Relaxed structures from a DFT study of S on As's site at the intrinsic stacking fault on (111) in GaAs (F-43m)

They can include metastable forms, forms that only their symmetry keeps from distorting, and reference structures, such as a clean host or a free molecule. Many lattices were held, and may come from another functional. Learned potentials proposed many of the starting structures, and made any amorphous part.

A periodic cell with the fault and a point defect at one site (95 As, 96 Ga and 1 S atoms, charge +1), relaxed in r2SCAN:
192
Lattice="12.0318 -6.9465 0 0 13.8931 0 0 0 26.2312" pbc="T T T"
As 10.02 -3.469 2.443
As 0.018 0.012 2.436
As 3.991 0.012 2.437
As 8.019 0.005 2.44
As 12.029 -0.001 2.44
As 2.004 3.453 2.436
As 6.02 3.478 2.444
As 10.03 3.474 2.44
As 4.012 6.945 2.44
As 8.022 6.952 2.44
As 2.004 10.416 2.443
As 6.011 10.421 2.44
Ga 6.015 -1.156 3.249
Ga 2.005 5.79 3.25
Ga 10.026 5.791 3.25
Ga 8.017 -4.628 3.266
Ga 12.02 -4.623 3.269
Ga 10.024 -1.154 3.266
Ga 4.021 2.323 3.269
Ga 8.024 2.319 3.266
Ga 6.018 5.793 3.266
Ga -0.001 9.261 3.266
Ga 4.01 9.261 3.266
Ga 2.004 12.724 3.269
As 8.018 -4.628 5.716
As 12.03 -4.629 5.717
As 2.004 -1.156 5.717
As 6.007 -1.151 5.704
As 10.023 -1.155 5.716
As 4.01 2.318 5.717
As 8.022 2.319 5.716
As 2.004 5.783 5.705
As 6.017 5.792 5.715
As 10.032 5.795 5.705
As -0.001 9.262 5.716
As 4.009 9.262 5.716
Ga 10.024 -5.786 6.534
Ga 4.01 -2.315 6.534
Ga 8.015 -2.31 6.529
Ga 12.029 -2.312 6.534
Ga 2.004 1.16 6.535
Ga 6.017 1.161 6.534
Ga 10.026 1.16 6.537
Ga 4.011 4.634 6.533
Ga 8.025 4.636 6.529
Ga 12.031 4.631 6.534
Ga 2.004 8.101 6.529
Ga 6.015 8.107 6.537
As 10.025 -5.787 8.985
As 4.009 -2.314 8.985
As 8.017 -2.312 8.982
As 12.03 -2.314 8.985
As 2.004 1.159 8.986
As 6.014 1.159 8.985
As 10.025 1.159 8.988
As 4.009 4.632 8.985
As 8.023 4.634 8.982
As 12.031 4.632 8.985
As 2.004 8.102 8.982
As 6.014 8.106 8.988
Ga 6.015 -3.471 9.81
Ga 10.024 -3.471 9.806
Ga -0.001 0.001 9.809
Ga 4.01 0.001 9.809
Ga 8.02 0.001 9.81
Ga 2.004 3.475 9.809
Ga 6.017 3.476 9.805
Ga 10.026 3.475 9.81
Ga -0.001 6.948 9.81
Ga 4.009 6.948 9.81
Ga 8.021 6.948 9.81
Ga 2.004 10.419 9.806
As 6.015 -3.472 12.277
As 10.025 -3.473 12.274
As -0.001 0 12.276
As 4.01 0 12.276
As 8.02 -0.001 12.277
As 2.005 3.473 12.276
As 6.016 3.474 12.273
As 10.025 3.474 12.277
As 0 6.946 12.277
As 4.009 6.946 12.277
As 8.021 6.946 12.277
As 2.005 10.419 12.274
Ga 10.026 -5.789 13.099
Ga 4.009 -2.316 13.1
Ga 8.021 -2.317 13.102
Ga 12.03 -2.316 13.1
Ga 2.004 1.157 13.099
Ga 6.014 1.159 13.099
Ga 10.026 1.158 13.098
Ga 4.01 4.63 13.099
Ga 8.019 4.63 13.102
Ga 2.004 8.105 13.102
Ga 6.015 8.104 13.098
Ga 0 11.577 13.099
As 10.027 -5.79 15.569
As 4.012 -2.316 15.569
As 8.025 -2.318 15.572
As 2.006 1.157 15.569
As 6.017 1.157 15.569
As 10.028 1.157 15.567
As 0.001 4.63 15.569
As 4.011 4.63 15.569
As 8.019 4.628 15.572
As 2.006 8.107 15.572
As 6.017 8.103 15.567
As 0 11.577 15.569
Ga 6.018 -3.475 16.384
Ga 10.032 -3.476 16.391
Ga 0.002 0 16.384
Ga 4.011 0 16.384
Ga 8.023 -0.001 16.384
Ga 2.007 3.472 16.384
Ga 6.013 3.47 16.391
Ga 10.027 3.472 16.384
Ga 0.001 6.947 16.384
Ga 4.012 6.947 16.384
Ga 8.021 6.945 16.384
Ga 2.007 10.424 16.39
As 6.019 -3.475 18.842
As 4.014 -0.002 18.845
As 8.024 -0.002 18.842
As 2.007 3.474 18.845
As 10.027 3.471 18.842
As 0.001 6.947 18.842
As 4.012 6.947 18.842
As 8.021 6.945 18.842
As 0 13.891 18.845
As 10.034 -3.478 18.853
As 6.012 3.469 18.854
As 2.007 10.425 18.853
Ga 8.023 -4.634 19.657
Ga 6.021 -1.161 19.654
Ga 10.03 -1.158 19.657
Ga 2.007 -1.147 19.662
Ga 0.012 2.309 19.662
Ga 4.003 2.31 19.662
Ga 8.023 2.313 19.657
Ga 2.007 5.792 19.654
Ga 6.016 5.789 19.657
Ga 10.025 5.786 19.654
Ga 0.001 9.262 19.657
Ga 4.014 9.262 19.657
As 8.021 -4.631 22.117
As 12.029 -4.629 22.14
As 6.023 -1.161 22.114
As 10.027 -1.156 22.117
As 4.016 2.318 22.14
As 8.025 2.315 22.117
As 2.007 5.794 22.114
As 6.018 5.79 22.117
As 10.023 5.785 22.114
As 0.001 9.26 22.117
As 4.013 9.26 22.117
As 2.007 12.73 22.14
Ga 4.024 -2.321 22.929
Ga 8.027 -2.318 22.936
Ga 2.007 1.158 22.907
Ga 6.027 1.15 22.928
Ga 10.029 1.158 22.937
Ga 0.003 4.643 22.929
Ga 4.011 4.643 22.929
Ga 8.019 4.628 22.936
Ga 12.022 4.627 22.929
Ga 2.007 8.109 22.936
Ga 6.018 8.104 22.937
Ga 10.019 8.096 22.928
As 10.04 -5.775 25.385
As 8.019 -2.313 25.392
As 12.027 -2.332 25.385
S 2.006 1.158 25.396
As 6.004 1.172 25.385
As 10.027 1.159 25.394
As 4.016 4.614 25.385
As 8.024 4.633 25.393
As 2.006 8.102 25.392
As 6.017 8.105 25.394
As 0.018 11.583 25.385
As 3.994 11.582 25.385
Ga 6.016 -3.467 26.222
Ga 10.018 -3.467 26.227
Ga 4.039 -0.016 26.228
Ga 8.016 -0.001 26.222
Ga 2.006 3.505 26.227
Ga 6.025 3.479 26.228
Ga 10.029 3.48 26.222
Ga 0.005 6.944 26.223
Ga 4.007 6.943 26.222
Ga 8.028 6.946 26.222
Ga 12.006 6.932 26.227
Ga 2.006 10.411 26.227
